Relaxed point defects in Fe4Rh3 (C2/m)

Each is one defect in a periodic cell, named by the atoms that it adds and removes. Nearby atoms may have rearranged, and its site needn't be the most stable one. Unless it was free, the lattice is the bulk crystal's, which may come from another functional.

One Fe vacancy (Fe31Rh24, net moment 119.4 μB), relaxed in r2SCAN:
55
Lattice="0.263 8.312 -4.9764 -0.263 8.312 4.9764 8.6445 0 4.9125" pbc="T T T"
Fe 1.434 8.312 -2.119
Rh 6.264 8.312 -0.904
Rh 1.864 6.204 -0.797
Rh 1.864 10.42 -0.797
Rh 4.445 6.242 -0.053
Rh 4.445 10.382 -0.053
Rh 0.01 8.312 -0.015
Rh 2.606 8.312 0.738
Rh 2.568 4.106 0.811
Rh 7.027 6.247 0.75
Rh 7.027 10.377 0.75
Rh 2.568 12.518 0.811
Fe 0.603 2.057 1.437
Fe 5.026 4.18 1.383
Fe 0.565 6.221 1.432
Fe 5.042 8.312 1.378
Fe 0.565 10.403 1.432
Fe 5.026 12.444 1.383
Fe 0.603 14.567 1.437
Fe 7.541 4.166 2.08
Fe 3.092 6.231 2.092
Fe 7.566 8.312 2.087
Fe 3.092 10.393 2.092
Fe 7.541 12.458 2.08
Fe 3.124 1.996 2.187
Fe 3.124 14.628 2.187
Fe 5.545 2.087 2.789
Fe 1.079 4.148 2.814
Fe 5.534 6.242 2.787
Fe 1.104 8.312 2.757
Fe 5.534 10.382 2.787
Fe 1.079 12.476 2.814
Fe 5.545 14.537 2.789
Fe 8.047 2.081 3.456
Fe 3.591 4.154 3.5
Fe 8.055 6.235 3.467
Fe 3.609 8.312 3.482
Fe 8.055 10.389 3.467
Fe 3.591 12.47 3.5
Fe 8.047 14.543 3.456
Rh 6.053 4.167 4.107
Rh 1.599 6.244 4.118
Rh 6.066 8.312 4.111
Rh 1.599 10.38 4.118
Rh 6.053 12.457 4.107
Rh 8.634 4.139 4.907
Rh 8.634 12.485 4.907
Rh 4.172 6.242 4.955
Rh 4.172 10.382 4.955
Rh 6.761 6.23 5.731
Rh 2.3 8.312 5.741
Rh 6.761 10.394 5.731
Fe 4.756 8.312 6.418
Fe 7.286 8.312 7.049
Rh 8.342 8.312 9.85

One Rh vacancy (Fe32Rh23, net moment 120.9 μB), relaxed in r2SCAN:
55
Lattice="0.263 8.312 -4.9764 -0.263 8.312 4.9764 8.6445 0 4.9125" pbc="T T T"
Rh 0.302 8.35 -4.927
Fe 1.381 8.311 -2.157
Fe 3.846 8.412 -1.521
Rh 6.327 8.347 -0.857
Rh 1.915 10.406 -0.86
Rh 1.891 6.216 -0.787
Rh 0.015 4.156 0.026
Rh 4.462 6.283 -0.025
Rh 0.021 8.318 0.011
Rh 4.472 10.409 -0.001
Rh 0.016 12.499 0.018
Rh 2.6 4.137 0.848
Rh 7.048 6.269 0.783
Rh 2.6 8.332 0.812
Rh 7.052 10.408 0.801
Rh 2.605 12.488 0.805
Fe 5.048 4.189 1.399
Fe 5.052 8.339 1.437
Fe 0.626 10.406 1.404
Fe 5.052 12.484 1.434
Fe 0.679 2.102 1.498
Fe 0.6 6.253 1.462
Fe 0.602 14.568 1.469
Fe 7.563 4.169 2.108
Fe 7.574 8.337 2.119
Fe 7.575 12.481 2.122
Fe 3.089 14.627 2.117
Fe 3.115 6.244 2.158
Fe 3.119 10.413 2.155
Fe 5.467 2.095 2.76
Fe 5.556 6.242 2.807
Fe 1.104 8.335 2.831
Fe 1.102 12.476 2.828
Fe 5.545 14.583 2.802
Fe 1.112 4.193 2.853
Fe 5.545 10.41 2.867
Fe 8.063 2.091 3.502
Fe 3.591 4.099 3.475
Fe 8.072 6.241 3.498
Fe 3.619 8.325 3.547
Fe 8.077 10.409 3.501
Fe 3.604 12.505 3.531
Fe 8.075 14.583 3.502
Rh 6.063 4.157 4.124
Rh 6.081 8.315 4.144
Rh 6.075 12.51 4.137
Rh 1.637 6.292 4.216
Rh 1.633 10.393 4.191
Rh 4.206 6.239 4.961
Rh 4.169 10.396 5.017
Fe 2.277 8.395 5.734
Rh 6.786 6.234 5.761
Rh 6.778 10.414 5.756
Fe 4.749 8.32 6.362
Fe 7.291 8.338 7.073
